Relaxed point defects in CdSiAl2P4 (Cmc21)

Each is one defect in a periodic cell, named by the atoms that it adds and removes. Nearby atoms may have rearranged, and its site needn't be the most stable one. Unless it was free, the lattice is the bulk crystal's, which may come from another functional.

One Cd vacancy (Al16Cd7P32Si8, net moment 1.5 μB), relaxed in r2SCAN:
63
Lattice="-7.8475 0 6.4137 -7.8475 0 -6.4137 -15.695 -13.3023 0" pbc="T T T"
P -11.73 -4.559 -4.158
P -17.81 -7.77 -4.072
P -9.645 -1.029 -4.028
P -19.607 -11.04 -3.836
P -15.695 -4.395 -3.832
Al -25.396 -12.062 -3.201
Al -21.689 -12.062 -3.201
Cd -15.695 -8.873 -3.19
Si -19.639 -8.829 -3.226
Al -17.738 -5.55 -3.218
Al -13.652 -5.55 -3.218
Cd -11.73 -2.227 -3.171
Si -7.848 -2.145 -3.212
P -19.62 -8.768 -0.967
P -11.77 -8.768 -0.967
P -15.695 -2.128 -0.953
P -7.848 -2.129 -0.954
P -25.352 -12.18 -0.823
P -21.733 -12.18 -0.823
P -17.512 -12.18 -0.816
P -23.543 -8.948 -0.839
P -17.793 -5.563 -0.827
P -13.597 -5.563 -0.827
P -9.945 -5.564 -0.828
P -15.695 -8.915 -0.663
P -11.771 -2.282 -0.621
P -3.924 -2.282 -0.621
Al -21.58 -7.831 -0.055
Al -9.81 -7.831 -0.055
Cd -27.457 -11.076 0.039
Si -23.543 -11.061 -0.024
Cd -19.628 -11.076 0.039
Si -15.695 -11.107 0.025
Al -17.724 -7.803 0.027
Al -13.666 -7.803 0.027
Si -19.618 -4.509 -0.009
Si -11.772 -4.509 -0.009
Cd -15.695 -4.441 0.044
Cd -7.848 -4.446 0.039
Al -13.803 -1.114 0
Al -9.74 -1.114 -0.004
Al -5.955 -1.114 -0.004
Al -1.892 -1.114 0
P -23.543 -11.182 2.242
P -15.695 -10.889 2.281
P -21.427 -7.77 2.341
P -11.812 -4.559 2.256
P -17.695 -7.89 2.409
P -13.695 -7.89 2.409
P -9.679 -1.128 2.386
P -6.016 -1.128 2.386
P -13.898 -1.029 2.386
P -19.63 -11.04 2.578
P -15.695 -4.375 2.581
Al -25.424 -12.183 3.209
Al -21.661 -12.183 3.209
Si -19.599 -8.829 3.188
Al -17.682 -5.613 3.204
Al -13.708 -5.613 3.204
Cd -11.813 -2.227 3.243
Si -7.848 -2.181 3.201
P -21.725 -12.18 5.598
P -13.598 -5.564 5.586
